Relaxed structures from a DFT study of C2H2 adsorbed on Ru(10-15)

They can include metastable forms and reference structures, such as a clean host or a free molecule. Learned potentials proposed many of the starting structures, and made any amorphous part.

A slab (C2H2Ru80), relaxed in rev-vdW-DF2 with the first 40 atoms held:
84
Lattice="12.5651 0 0 -1.1695 10.7792 0 0 0 22.5" pbc="T T F"
Ru 6.883 0.747 6
Ru 6.591 3.442 6
Ru 6.299 6.136 6
Ru 6.006 8.831 6
Ru 0.308 0.034 6.134
Ru 0.016 2.728 6.134
Ru -0.276 5.423 6.134
Ru -0.569 8.118 6.134
Ru 4.544 1.856 6.804
Ru 4.252 4.551 6.804
Ru 3.96 7.246 6.804
Ru 3.667 9.941 6.804
Ru 10.535 1.143 6.937
Ru 10.242 3.838 6.937
Ru 9.95 6.533 6.937
Ru 9.657 9.227 6.937
Ru 2.498 0.271 7.607
Ru 2.205 2.966 7.607
Ru 1.913 5.661 7.607
Ru 1.621 8.355 7.607
Ru 8.196 2.252 7.741
Ru 7.903 4.947 7.741
Ru 7.611 7.642 7.741
Ru 7.318 10.337 7.741
Ru 0.159 1.381 8.411
Ru -0.134 4.075 8.411
Ru -0.426 6.77 8.411
Ru -0.718 9.465 8.411
Ru 6.149 0.667 8.544
Ru 5.857 3.362 8.544
Ru 5.564 6.057 8.544
Ru 5.272 8.752 8.544
Ru 10.385 2.49 9.214
Ru 10.092 5.185 9.214
Ru 9.8 7.88 9.214
Ru 9.508 10.574 9.214
Ru 3.81 1.777 9.348
Ru 3.518 4.471 9.348
Ru 3.225 7.166 9.348
Ru 2.933 9.861 9.348
Ru 8.343 0.902 10.009
Ru 8.059 3.601 10.01
Ru 7.757 6.298 10.01
Ru 7.459 8.989 9.983
Ru 1.768 0.197 10.116
Ru 1.475 2.886 10.111
Ru 1.184 5.579 10.112
Ru 0.891 8.272 10.117
Ru 6 2.022 10.795
Ru 5.708 4.704 10.798
Ru 5.412 7.405 10.805
Ru 5.118 10.098 10.806
Ru 11.973 1.288 10.948
Ru 11.674 3.994 10.943
Ru 11.385 6.7 10.949
Ru 11.099 9.384 10.947
Ru 3.931 0.421 11.646
Ru 3.635 3.123 11.64
Ru 3.348 5.817 11.644
Ru 3.048 8.511 11.638
Ru 9.629 2.399 11.74
Ru 9.334 5.112 11.739
Ru 9.055 7.764 11.761
Ru 8.757 10.527 11.76
Ru 1.61 1.565 12.327
Ru 1.278 4.228 12.323
Ru 1.028 6.896 12.328
Ru 0.713 9.621 12.316
Ru 7.521 0.85 12.473
Ru 7.263 3.516 12.473
Ru 6.942 6.175 12.475
Ru 6.66 8.904 12.532
Ru 11.908 2.655 13.085
Ru 11.615 5.349 13.085
Ru 11.331 8.078 13.126
Ru 11.045 10.708 13.126
Ru 5.309 1.941 13.23
Ru 5.02 4.633 13.234
Ru 4.71 7.318 13.236
Ru 4.417 10.034 13.236
C 8.649 9.118 13.35
H 7.723 9.017 14.087
C 9.871 9.251 14.089
H 9.847 9.248 15.193

A slab (C2H2Ru80), relaxed in rev-vdW-DF2 with the first 40 atoms held:
84
Lattice="12.5651 0 0 -1.1695 10.7792 0 0 0 22.5" pbc="T T F"
Ru 6.883 0.747 6
Ru 6.591 3.442 6
Ru 6.299 6.136 6
Ru 6.006 8.831 6
Ru 0.308 0.034 6.134
Ru 0.016 2.728 6.134
Ru -0.276 5.423 6.134
Ru -0.569 8.118 6.134
Ru 4.544 1.856 6.804
Ru 4.252 4.551 6.804
Ru 3.96 7.246 6.804
Ru 3.667 9.941 6.804
Ru 10.535 1.143 6.937
Ru 10.242 3.838 6.937
Ru 9.95 6.533 6.937
Ru 9.657 9.227 6.937
Ru 2.498 0.271 7.607
Ru 2.205 2.966 7.607
Ru 1.913 5.661 7.607
Ru 1.621 8.355 7.607
Ru 8.196 2.252 7.741
Ru 7.903 4.947 7.741
Ru 7.611 7.642 7.741
Ru 7.318 10.337 7.741
Ru 0.159 1.381 8.411
Ru -0.134 4.075 8.411
Ru -0.426 6.77 8.411
Ru -0.718 9.465 8.411
Ru 6.149 0.667 8.544
Ru 5.857 3.362 8.544
Ru 5.564 6.057 8.544
Ru 5.272 8.752 8.544
Ru 10.385 2.49 9.214
Ru 10.092 5.185 9.214
Ru 9.8 7.88 9.214
Ru 9.508 10.574 9.214
Ru 3.81 1.777 9.348
Ru 3.518 4.471 9.348
Ru 3.225 7.166 9.348
Ru 2.933 9.861 9.348
Ru 8.352 0.908 10.016
Ru 8.056 3.601 10.009
Ru 7.767 6.295 10.015
Ru 7.474 8.991 10.016
Ru 1.764 0.193 10.124
Ru 1.472 2.886 10.11
Ru 1.181 5.58 10.111
Ru 0.887 8.274 10.124
Ru 6 2.015 10.799
Ru 5.706 4.71 10.802
Ru 5.416 7.406 10.801
Ru 5.123 10.1 10.801
Ru 11.974 1.296 10.947
Ru 11.673 3.993 10.938
Ru 11.386 6.693 10.947
Ru 11.09 9.383 10.946
Ru 3.92 0.421 11.649
Ru 3.636 3.124 11.636
Ru 3.341 5.811 11.64
Ru 3.041 8.514 11.644
Ru 9.625 2.419 11.741
Ru 9.335 5.092 11.74
Ru 9.017 7.783 11.808
Ru 8.723 10.501 11.807
Ru 1.613 1.562 12.33
Ru 1.28 4.228 12.322
Ru 1.03 6.902 12.332
Ru 0.706 9.62 12.344
Ru 7.528 0.832 12.475
Ru 7.253 3.515 12.474
Ru 6.944 6.195 12.475
Ru 6.653 8.904 12.482
Ru 11.908 2.67 13.087
Ru 11.619 5.336 13.087
Ru 11.286 8.046 13.082
Ru 10.995 10.731 13.082
Ru 5.304 1.943 13.232
Ru 5.017 4.631 13.236
Ru 4.713 7.322 13.231
Ru 4.421 10.029 13.234
C 9.362 8.475 13.813
C 9.211 9.9 13.813
H 9.023 7.88 14.678
H 8.756 10.409 14.679

A slab (C2H2Ru80), relaxed in rev-vdW-DF2 with the first 40 atoms held:
84
Lattice="12.5651 0 0 -1.1695 10.7792 0 0 0 22.5" pbc="T T F"
Ru 6.883 0.747 6
Ru 6.591 3.442 6
Ru 6.299 6.136 6
Ru 6.006 8.831 6
Ru 0.308 0.034 6.134
Ru 0.016 2.728 6.134
Ru -0.276 5.423 6.134
Ru -0.569 8.118 6.134
Ru 4.544 1.856 6.804
Ru 4.252 4.551 6.804
Ru 3.96 7.246 6.804
Ru 3.667 9.941 6.804
Ru 10.535 1.143 6.937
Ru 10.242 3.838 6.937
Ru 9.95 6.533 6.937
Ru 9.657 9.227 6.937
Ru 2.498 0.271 7.607
Ru 2.205 2.966 7.607
Ru 1.913 5.661 7.607
Ru 1.621 8.355 7.607
Ru 8.196 2.252 7.741
Ru 7.903 4.947 7.741
Ru 7.611 7.642 7.741
Ru 7.318 10.337 7.741
Ru 0.159 1.381 8.411
Ru -0.134 4.075 8.411
Ru -0.426 6.77 8.411
Ru -0.718 9.465 8.411
Ru 6.149 0.667 8.544
Ru 5.857 3.362 8.544
Ru 5.564 6.057 8.544
Ru 5.272 8.752 8.544
Ru 10.385 2.49 9.214
Ru 10.092 5.185 9.214
Ru 9.8 7.88 9.214
Ru 9.508 10.574 9.214
Ru 3.81 1.777 9.348
Ru 3.518 4.471 9.348
Ru 3.225 7.166 9.348
Ru 2.933 9.861 9.348
Ru 8.354 0.909 10.014
Ru 8.055 3.6 10.009
Ru 7.761 6.294 10.013
Ru 7.469 9 10.015
Ru 1.766 0.191 10.118
Ru 1.471 2.879 10.116
Ru 1.186 5.576 10.113
Ru 0.886 8.267 10.114
Ru 5.997 2.017 10.799
Ru 5.707 4.711 10.798
Ru 5.418 7.408 10.801
Ru 5.123 10.099 10.794
Ru 11.97 1.295 10.943
Ru 11.672 3.998 10.939
Ru 11.39 6.69 10.943
Ru 11.086 9.38 10.945
Ru 3.92 0.426 11.649
Ru 3.633 3.123 11.637
Ru 3.345 5.809 11.639
Ru 3.042 8.513 11.644
Ru 9.623 2.422 11.742
Ru 9.334 5.099 11.737
Ru 9.032 7.782 11.734
Ru 8.726 10.503 11.808
Ru 1.583 1.532 12.338
Ru 1.271 4.223 12.328
Ru 1.042 6.895 12.319
Ru 0.703 9.608 12.322
Ru 7.518 0.843 12.472
Ru 7.253 3.514 12.474
Ru 6.955 6.206 12.471
Ru 6.662 8.892 12.48
Ru 11.894 2.67 13.082
Ru 11.605 5.352 13.083
Ru 11.305 8.066 13.108
Ru 11.025 10.738 13.121
Ru 5.301 1.944 13.231
Ru 5.023 4.637 13.233
Ru 4.719 7.325 13.232
Ru 4.427 10.028 13.227
C 9.018 10.042 13.81
C 9.953 9.076 14.214
H 8.403 10.537 14.577
H 10.014 8.804 15.285

A slab (C2H2Ru80), relaxed in rev-vdW-DF2 with the first 40 atoms held:
84
Lattice="12.5651 0 0 -1.1695 10.7792 0 0 0 22.5" pbc="T T F"
Ru 6.883 0.747 6
Ru 6.591 3.442 6
Ru 6.299 6.136 6
Ru 6.006 8.831 6
Ru 0.308 0.034 6.134
Ru 0.016 2.728 6.134
Ru -0.276 5.423 6.134
Ru -0.569 8.118 6.134
Ru 4.544 1.856 6.804
Ru 4.252 4.551 6.804
Ru 3.96 7.246 6.804
Ru 3.667 9.941 6.804
Ru 10.535 1.143 6.937
Ru 10.242 3.838 6.937
Ru 9.95 6.533 6.937
Ru 9.657 9.227 6.937
Ru 2.498 0.271 7.607
Ru 2.205 2.966 7.607
Ru 1.913 5.661 7.607
Ru 1.621 8.355 7.607
Ru 8.196 2.252 7.741
Ru 7.903 4.947 7.741
Ru 7.611 7.642 7.741
Ru 7.318 10.337 7.741
Ru 0.159 1.381 8.411
Ru -0.134 4.075 8.411
Ru -0.426 6.77 8.411
Ru -0.718 9.465 8.411
Ru 6.149 0.667 8.544
Ru 5.857 3.362 8.544
Ru 5.564 6.057 8.544
Ru 5.272 8.752 8.544
Ru 10.385 2.49 9.214
Ru 10.092 5.185 9.214
Ru 9.8 7.88 9.214
Ru 9.508 10.574 9.214
Ru 3.81 1.777 9.348
Ru 3.518 4.471 9.348
Ru 3.225 7.166 9.348
Ru 2.933 9.861 9.348
Ru 8.351 0.909 10.002
Ru 8.05 3.604 10.02
Ru 7.761 6.297 10.008
Ru 7.47 8.995 10.006
Ru 1.767 0.194 10.113
Ru 1.469 2.887 10.11
Ru 1.185 5.583 10.112
Ru 0.888 8.277 10.109
Ru 6.004 2.024 10.772
Ru 5.711 4.707 10.799
Ru 5.417 7.409 10.798
Ru 5.12 10.096 10.794
Ru 11.971 1.3 10.935
Ru 11.676 3.997 10.933
Ru 11.385 6.689 10.932
Ru 11.091 9.383 10.932
Ru 3.913 0.41 11.632
Ru 3.603 3.143 11.64
Ru 3.037 8.514 11.642
Ru 9.65 2.414 11.725
Ru 9.331 5.108 11.746
Ru 3.346 5.825 11.659
Ru 9.042 7.801 11.74
Ru 8.752 10.496 11.739
Ru 1.584 1.532 12.319
Ru 1.28 4.23 12.325
Ru 0.999 6.923 12.32
Ru 0.702 9.618 12.32
Ru 7.616 0.814 12.516
Ru 7.283 3.516 12.522
Ru 6.96 6.196 12.468
Ru 6.688 8.896 12.46
Ru 11.895 2.656 13.08
Ru 11.592 5.352 13.08
Ru 11.299 8.044 13.078
Ru 11.008 10.735 13.082
Ru 5.253 1.981 13.224
Ru 4.991 4.679 13.231
Ru 4.737 7.36 13.226
Ru 4.457 10.063 13.257
C 7.174 2.092 14.207
C 6.615 0.806 14.46
H 7.705 2.631 15.004
H 6.713 0.363 15.463

A slab (C2H2Ru80), relaxed in rev-vdW-DF2 with the first 40 atoms held:
84
Lattice="12.5651 0 0 -1.1695 10.7792 0 0 0 22.5" pbc="T T F"
Ru 6.883 0.747 6
Ru 6.591 3.442 6
Ru 6.299 6.136 6
Ru 6.006 8.831 6
Ru 0.308 0.034 6.134
Ru 0.016 2.728 6.134
Ru -0.276 5.423 6.134
Ru -0.569 8.118 6.134
Ru 4.544 1.856 6.804
Ru 4.252 4.551 6.804
Ru 3.96 7.246 6.804
Ru 3.667 9.941 6.804
Ru 10.535 1.143 6.937
Ru 10.242 3.838 6.937
Ru 9.95 6.533 6.937
Ru 9.657 9.227 6.937
Ru 2.498 0.271 7.607
Ru 2.205 2.966 7.607
Ru 1.913 5.661 7.607
Ru 1.621 8.355 7.607
Ru 8.196 2.252 7.741
Ru 7.903 4.947 7.741
Ru 7.611 7.642 7.741
Ru 7.318 10.337 7.741
Ru 0.159 1.381 8.411
Ru -0.134 4.075 8.411
Ru -0.426 6.77 8.411
Ru -0.718 9.465 8.411
Ru 6.149 0.667 8.544
Ru 5.857 3.362 8.544
Ru 5.564 6.057 8.544
Ru 5.272 8.752 8.544
Ru 10.385 2.49 9.214
Ru 10.092 5.185 9.214
Ru 9.8 7.88 9.214
Ru 9.508 10.574 9.214
Ru 3.81 1.777 9.348
Ru 3.518 4.471 9.348
Ru 3.225 7.166 9.348
Ru 2.933 9.861 9.348
Ru 8.344 0.906 9.99
Ru 8.056 3.597 10.007
Ru 7.763 6.296 10.006
Ru 7.469 8.993 10.007
Ru 1.764 0.192 10.114
Ru 1.47 2.886 10.111
Ru 1.183 5.581 10.111
Ru 0.884 8.275 10.11
Ru 6.01 2.01 10.799
Ru 5.708 4.704 10.792
Ru 5.415 7.411 10.792
Ru 5.132 10.106 10.8
Ru 11.965 1.299 10.933
Ru 11.672 3.993 10.936
Ru 11.383 6.688 10.933
Ru 11.089 9.384 10.936
Ru 3.914 0.425 11.61
Ru 3.614 3.125 11.649
Ru 3.031 8.503 11.649
Ru 9.618 2.405 11.742
Ru 9.335 5.103 11.738
Ru 3.346 5.816 11.659
Ru 9.043 7.798 11.74
Ru 8.743 10.493 11.738
Ru 1.574 1.532 12.319
Ru 1.281 4.231 12.322
Ru 0.992 6.92 12.322
Ru 0.7 9.619 12.319
Ru 7.276 3.538 12.467
Ru 6.964 6.21 12.459
Ru 6.695 8.887 12.467
Ru 7.545 0.82 12.55
Ru 11.88 2.654 13.078
Ru 11.592 5.349 13.081
Ru 11.3 8.042 13.08
Ru 11.004 10.736 13.079
Ru 5.027 4.634 13.223
Ru 4.735 7.333 13.224
Ru 5.284 2.034 13.28
Ru 4.428 9.928 13.281
C 6.826 0.739 14.492
C 5.453 0.593 14.72
H 7.577 0.819 15.291
H 4.883 0.53 15.653
